Relaxed structures: P42/mnm NiF2(110) on 4H SiC(10-10)

3 cells of NiF2(110) on 2 of SiC(10-10), with [001] along [1-210]; the film is strained by +2.7% and +0.5% in the plane and −0.1% along its normal. The learned potential PET-MAD placed the film on the substrate, for up to three pairs of terminations. DFT then relaxed up to 6 Å on each side of the interface, with the rest of the substrate held and the rest of the film rigid, and the same atoms of each slab alone.

The strained slab of P42/mnm NiF2(110) alone (72 F and 36 Ni atoms), relaxed in r2SCAN+rVV10:
108
Lattice="3.074 0 0 0 20.1256 0 0 0 32" pbc="T T F"
F 2.177 2.071 6.597
F 2.184 8.8 6.595
F 2.181 15.501 6.598
Ni 0.641 2.076 7.769
F 0.64 4.179 7.769
F 0.64 6.692 7.763
Ni 0.647 8.794 7.767
F 0.643 10.895 7.774
F 0.643 13.398 7.779
Ni 0.644 15.497 7.769
F 0.644 17.595 7.777
F 0.644 20.098 7.777
Ni 2.177 5.436 7.901
Ni 2.18 12.147 7.904
Ni 2.182 18.846 7.906
F 2.178 2.086 9.123
F 2.184 8.783 9.121
F 2.182 15.497 9.12
F 2.181 5.434 9.842
F 2.182 12.135 9.843
F 2.182 18.851 9.845
F 0.644 0.757 11.103
Ni 2.181 2.083 11.085
F 0.644 3.41 11.108
Ni 0.644 5.434 11.128
F 0.644 7.456 11.111
Ni 2.182 8.786 11.084
F 0.644 10.115 11.098
Ni 0.645 12.139 11.128
F 0.644 14.164 11.104
Ni 2.181 15.498 11.084
F 0.644 16.833 11.105
Ni 0.645 18.857 11.13
F 2.182 5.437 12.39
F 2.182 12.145 12.39
F 2.182 18.854 12.39
F 2.182 2.079 13.086
F 2.182 8.788 13.086
F 2.182 15.496 13.086
F 0.645 0.042 14.372
Ni 0.645 2.08 14.369
F 0.646 4.117 14.367
Ni 2.182 5.434 14.369
F 0.645 6.751 14.372
Ni 0.645 8.789 14.369
F 0.646 10.826 14.367
Ni 2.182 12.143 14.369
F 0.645 13.459 14.372
Ni 0.645 15.497 14.369
F 0.646 17.535 14.367
Ni 2.182 18.852 14.369
F 2.182 2.083 15.651
F 2.182 8.791 15.651
F 2.182 15.5 15.651
F 2.182 5.434 16.347
F 2.182 12.142 16.347
F 2.182 18.851 16.347
F 0.646 0.763 17.628
Ni 2.182 2.08 17.63
F 0.645 3.396 17.633
Ni 0.645 5.434 17.63
F 0.646 7.472 17.628
Ni 2.182 8.789 17.63
F 0.645 10.105 17.633
Ni 0.645 12.143 17.63
F 0.646 14.18 17.628
Ni 2.182 15.497 17.63
F 0.645 16.813 17.633
Ni 0.645 18.851 17.63
F 2.182 5.437 18.913
F 2.182 12.145 18.913
F 2.182 18.854 18.913
F 2.182 2.079 19.609
F 2.182 8.788 19.609
F 2.182 15.496 19.609
Ni 0.645 2.081 20.848
Ni 0.645 8.79 20.848
Ni 0.645 15.498 20.848
F 0.644 0.052 20.89
F 0.645 4.108 20.885
Ni 2.181 5.434 20.92
F 0.644 6.76 20.89
F 0.645 10.817 20.885
Ni 2.181 12.143 20.92
F 0.644 13.469 20.89
F 0.645 17.525 20.885
Ni 2.181 18.851 20.92
F 2.182 2.083 22.132
F 2.182 8.792 22.132
F 2.182 15.501 22.132
F 2.181 5.434 22.885
F 2.181 12.143 22.885
F 2.181 18.851 22.885
Ni 2.183 2.081 24.044
Ni 2.183 8.79 24.044
Ni 2.183 15.498 24.044
F 0.646 0.833 24.242
F 0.646 3.33 24.245
F 0.646 7.541 24.242
F 0.646 10.038 24.245
F 0.646 14.25 24.242
F 0.646 16.747 24.245
Ni 0.643 5.435 24.277
Ni 0.643 12.143 24.277
Ni 0.643 18.852 24.277
F 2.18 5.436 25.41
F 2.18 12.144 25.41
F 2.18 18.853 25.41
